Relaxed structures: Fm-3m Co2MnSi(111) on P63mc CdBr2(0001) [4H polytype]

1 cell of Co2MnSi(111) on 1 of CdBr2(0001), with [1-10] along [11-20]; the film is strained by +1.2% and +1.2% in the plane and −1.4% along its normal. The learned potential PET-MAD placed the film on the substrate, for up to three pairs of terminations. DFT then relaxed up to 6 Å on each side of the interface, with the rest of the substrate held and the rest of the film rigid, and the same atoms of each slab alone.

The interface (8 Br, 4 Cd, 8 Co, 4 Mn and 4 Si atoms), relaxed in r2SCAN+rVV10:
28
Lattice="3.99 0 0 -1.995 3.4554 0 0 0 50.4" pbc="T T F"
Br 0 2.3 7.078
Cd 1.996 1.148 8.639
Br 1.995 3.451 10.2
Br 1.995 1.152 13.342
Cd 0 2.304 14.913
Br 0 0 16.484
Br 0 2.304 19.649
Cd 1.995 1.152 21.219
Br 0 0 22.79
Br 1.988 1.133 25.86
Cd -0.008 2.283 27.395
Br 1.986 3.433 29.026
Mn 1.981 3.416 31.609
Co -0.015 2.264 32.51
Si 1.981 1.111 33.295
Co 1.979 3.416 34.048
Mn -0.015 2.263 34.885
Co 1.98 1.111 35.674
Si 1.981 3.414 36.466
Co -0.014 2.262 37.283
Mn 1.981 1.11 38.076
Co 1.981 3.414 38.87
Si -0.014 2.262 39.663
Co 1.981 1.11 40.456
Mn 1.981 3.414 41.249
Co -0.014 2.262 42.043
Si 1.981 1.11 42.836
Co 1.981 3.414 43.63

The strained slab of Fm-3m Co2MnSi(111) alone (8 Co, 4 Mn and 4 Si atoms), relaxed in r2SCAN+rVV10:
16
Lattice="3.99 0 0 -1.995 3.4554 0 0 0 25.6" pbc="T T F"
Mn 1.973 3.408 6.685
Co -0.023 2.257 7.625
Si 1.973 1.105 8.408
Co 1.974 3.408 9.168
Mn -0.021 2.256 10.002
Co 1.974 1.104 10.795
Si 1.976 3.407 11.583
Co -0.019 2.255 12.403
Mn 1.976 1.103 13.197
Co 1.976 3.407 13.99
Si -0.019 2.255 14.783
Co 1.976 1.103 15.577
Mn 1.976 3.407 16.37
Co -0.019 2.255 17.163
Si 1.976 1.103 17.957
Co 1.976 3.407 18.75

The interface (8 Br, 4 Cd, 8 Co, 4 Mn and 4 Si atoms), relaxed in r2SCAN+rVV10:
28
Lattice="3.99 0 0 -1.995 3.4554 0 0 0 50.4" pbc="T T F"
Br 0 2.3 7.071
Cd 1.996 1.148 8.632
Br 1.995 3.451 10.193
Br 1.995 1.152 13.335
Cd 0 2.304 14.906
Br 0 0 16.476
Br 0 2.304 19.641
Cd 1.995 1.152 21.212
Br 0 0 22.782
Br 1.976 1.144 25.873
Cd -0.021 2.294 27.413
Br 1.97 3.446 29.096
Co 3.924 0.021 31.544
Mn -0.067 2.325 32.342
Co 1.929 1.173 33.076
Si 3.923 0.021 33.866
Co -0.068 2.325 34.723
Mn 1.926 1.174 35.473
Co 3.921 0.022 36.27
Si -0.069 2.326 37.089
Co 1.926 1.174 37.882
Mn 3.921 0.022 38.675
Co -0.069 2.326 39.468
Si 1.926 1.174 40.262
Co 3.921 0.022 41.055
Mn -0.069 2.326 41.848
Co 1.926 1.174 42.642
Si 3.921 0.022 43.435

The strained slab of Fm-3m Co2MnSi(111) alone (8 Co, 4 Mn and 4 Si atoms), relaxed in r2SCAN+rVV10:
16
Lattice="3.99 0 0 -1.995 3.4554 0 0 0 25.6" pbc="T T F"
Co 3.917 0.017 6.886
Mn -0.074 2.321 7.648
Co 1.922 1.169 8.378
Si 3.916 0.018 9.194
Co -0.075 2.322 10.034
Mn 1.92 1.17 10.781
Co 3.914 0.019 11.587
Si -0.075 2.322 12.403
Co 1.92 1.17 13.197
Mn 3.915 0.018 13.99
Co -0.075 2.322 14.783
Si 1.92 1.17 15.577
Co 3.915 0.018 16.37
Mn -0.075 2.322 17.163
Co 1.92 1.17 17.957
Si 3.915 0.018 18.75

The interface (8 Br, 4 Cd, 8 Co, 4 Mn and 4 Si atoms), relaxed in r2SCAN+rVV10:
28
Lattice="3.99 0 0 -1.995 3.4554 0 0 0 50.4" pbc="T T F"
Br 0 2.3 6.663
Cd 1.996 1.148 8.224
Br 1.995 3.451 9.785
Br 1.995 1.152 12.927
Cd 0 2.304 14.498
Br 0 0 16.068
Br 0 2.304 19.233
Cd 1.995 1.152 20.804
Br 0 0 22.375
Br 2.002 1.149 25.54
Cd 0.008 2.301 27.104
Br -1.988 3.453 28.672
Si 2.241 0.998 32.01
Co -1.749 3.301 32.667
Mn 0.247 2.149 33.24
Co 2.243 0.997 34.253
Si -1.748 3.301 35.002
Co 0.248 2.149 35.774
Mn 2.242 0.997 36.606
Co -1.748 3.301 37.399
Si 0.247 2.149 38.192
Co 2.242 0.997 38.985
Mn -1.748 3.301 39.779
Co 0.247 2.149 40.572
Si 2.242 0.997 41.365
Co -1.748 3.301 42.159
Mn 0.247 2.149 42.952
Co 2.242 0.997 43.745

The strained slab of Fm-3m Co2MnSi(111) alone (8 Co, 4 Mn and 4 Si atoms), relaxed in r2SCAN+rVV10:
16
Lattice="3.99 0 0 -1.995 3.4554 0 0 0 25.6" pbc="T T F"
Si 2.244 0.996 7.016
Co -1.747 3.301 7.676
Mn 0.248 2.149 8.247
Co 2.243 0.997 9.258
Si -1.747 3.3 10.008
Co 0.248 2.149 10.78
Mn 2.243 0.997 11.612
Co -1.747 3.301 12.403
Si 0.248 2.149 13.197
Co 2.243 0.997 13.99
Mn -1.747 3.301 14.783
Co 0.248 2.149 15.577
Si 2.243 0.997 16.37
Co -1.747 3.301 17.163
Mn 0.248 2.149 17.957
Co 2.243 0.997 18.75
